Relaxed structures: Im-3m W(100) on Pmn21 Cu2CdSiS4(110)

6 cells of W(100) on 1 of Cu2CdSiS4(110), with [001] along [001]; the film is strained by +4.8% and −1.5% in the plane and −1.0% along its normal. The learned potential PET-MAD placed the film on the substrate, for up to three pairs of terminations. DFT then relaxed up to 6 Å on each side of the interface, with the rest of the substrate held and the rest of the film rigid, and the same atoms of each slab alone.

The interface (Cd10Cu20S40Si10W48), relaxed in r2SCAN+rVV10:
128
Lattice="6.2235 0 0 0 9.9296 0 0 0 50.4" pbc="T T F"
S 3.618 6.314 7.62
S 0.896 8.89 8.113
Cd 5.972 6.706 8.252
Cu 3 8.234 8.579
S 3.854 3.045 8.73
Si 3.15 4.959 9.213
S 0.994 4.838 9.331
Cu 5.929 3.002 9.42
S 4.173 9.624 9.845
Si 0.084 9.465 9.993
S 0.939 1.444 10.384
Cu 3.241 1.719 10.454
S 3.93 5.658 11.118
Cu 6.219 5.879 11.128
Cd 3.143 8.039 11.592
S 0.591 8.066 11.557
Cd 0.011 2.332 12.583
S 3.712 2.282 12.608
Cu 3.109 4.461 12.91
S 0.84 4.693 12.964
Cu 6.221 8.81 13.637
S 3.952 8.902 13.858
Si 3.154 0.931 14.172
S 1.022 0.811 14.314
S 4.133 5.447 14.702
Si 0.042 5.327 14.844
S 0.84 7.286 15.158
Cu 3.109 7.378 15.379
S 3.952 1.565 16.052
Cu 6.221 1.798 16.106
S 0.595 3.991 16.423
Cd 3.13 3.945 16.477
Cd 0.018 8.098 17.436
S 3.707 8.053 17.49
Cu 3.109 0.317 17.807
S 0.84 0.549 17.86
Cu 6.221 4.666 18.534
S 3.952 4.758 18.754
Si 3.154 6.716 19.069
S 1.022 6.597 19.21
S 4.133 1.303 19.599
Si 0.042 1.183 19.74
S 0.84 3.142 20.055
Cu 3.109 3.233 20.275
S 3.952 7.35 20.949
Cu 6.221 7.583 21.002
S 0.595 9.776 21.319
Cd 3.13 9.73 21.373
Cd 0.018 3.954 22.332
S 3.707 3.908 22.386
Cu 3.109 6.102 22.703
S 0.84 6.334 22.757
Cu 6.221 0.522 23.43
S 3.952 0.613 23.651
Si 3.154 2.572 23.965
S 1.022 2.452 24.107
S 4.133 7.088 24.495
Si 0.042 6.968 24.637
S 0.84 8.927 24.951
Cu 3.109 9.019 25.172
S 3.952 3.206 25.845
Cu 6.221 3.439 25.899
S 0.609 5.579 26.153
Cd 3.128 5.574 26.262
Cd 0.007 0.231 27.094
S 3.673 9.837 27.268
Cu 3.124 2.119 27.741
S 0.889 2.48 27.822
Cu 6.144 6.132 28.258
S 0.875 8.178 28.405
S 3.924 6.45 28.521
Si 2.954 8.35 28.631
S 4.32 3.449 29.357
Si 0.05 2.62 29.963
S 1.006 5.313 30.08
S 5.779 0.511 30.155
Cd 2.753 1.778 30.401
Cu 3.218 5.217 30.512
Cu 6.139 8.209 30.644
S 2.936 8.515 30.884
W 1.168 3.723 31.88
W 1.407 6.681 32.032
W 1.326 0.143 32.074
W 4.483 0.158 32.123
W 4.479 3.49 32.095
W 4.385 6.958 32.163
W 2.892 1.881 33.493
W 2.932 5.164 33.537
W 5.996 1.901 33.559
W 5.982 5.167 33.565
W 2.884 8.478 33.647
W 6.014 8.473 33.577
W 1.328 0.234 35.142
W 1.338 3.534 35.099
W 1.335 6.811 35.148
W 4.449 0.229 35.159
W 4.439 3.51 35.16
W 4.458 6.812 35.183
W 2.888 1.871 36.669
W 6.004 1.87 36.68
W 2.888 5.165 36.679
W 6.001 5.164 36.684
W 2.89 8.486 36.686
W 6.005 8.495 36.686
W 1.335 0.211 38.266
W 4.447 0.211 38.266
W 1.335 3.521 38.266
W 4.447 3.521 38.266
W 1.335 6.83 38.266
W 4.447 6.83 38.266
W 2.892 1.866 39.786
W 6.004 1.866 39.786
W 2.892 5.176 39.786
W 6.004 5.176 39.786
W 2.892 8.486 39.786
W 6.004 8.486 39.786
W 1.339 0.211 41.431
W 4.45 0.211 41.431
W 1.339 3.521 41.431
W 4.45 3.521 41.431
W 1.339 6.831 41.431
W 4.45 6.831 41.431
W 2.9 1.866 42.783
W 6.011 1.866 42.783
W 2.9 5.176 42.783
W 6.011 5.176 42.783
W 2.9 8.486 42.783
W 6.011 8.486 42.783

The strained slab of Im-3m W(100) alone (W48), relaxed in r2SCAN+rVV10:
48
Lattice="6.2235 0 0 0 9.9296 0 0 0 24" pbc="T T F"
W 4.564 0.469 6.687
W 4.344 3.271 6.701
W 1.372 3.641 6.716
W 4.393 6.721 6.715
W 1.423 7.091 6.7
W 1.202 9.894 6.688
W 2.848 1.854 8.123
W 6.032 1.907 8.121
W 2.883 5.181 8.088
W 5.995 5.181 8.07
W 2.918 8.509 8.123
W 5.957 8.456 8.121
W 1.324 0.185 9.704
W 4.442 0.247 9.704
W 4.435 3.521 9.692
W 1.329 3.551 9.727
W 1.331 6.841 9.692
W 4.437 6.811 9.726
W 2.878 1.873 11.242
W 6.002 1.876 11.24
W 2.882 5.181 11.235
W 5.994 5.181 11.238
W 2.887 8.49 11.242
W 5.987 8.487 11.24
W 1.327 0.216 12.823
W 4.438 0.216 12.823
W 1.327 3.526 12.823
W 4.438 3.526 12.823
W 1.327 6.836 12.823
W 4.438 6.836 12.823
W 2.883 1.872 14.343
W 5.995 1.872 14.343
W 2.883 5.182 14.343
W 5.995 5.182 14.343
W 2.883 8.492 14.343
W 5.995 8.492 14.343
W 1.33 0.217 15.987
W 4.441 0.217 15.987
W 1.33 3.527 15.987
W 4.441 3.527 15.987
W 1.33 6.837 15.987
W 4.441 6.837 15.987
W 2.891 1.872 17.34
W 6.003 1.872 17.34
W 2.891 5.182 17.34
W 6.003 5.182 17.34
W 2.891 8.492 17.34
W 6.003 8.492 17.34
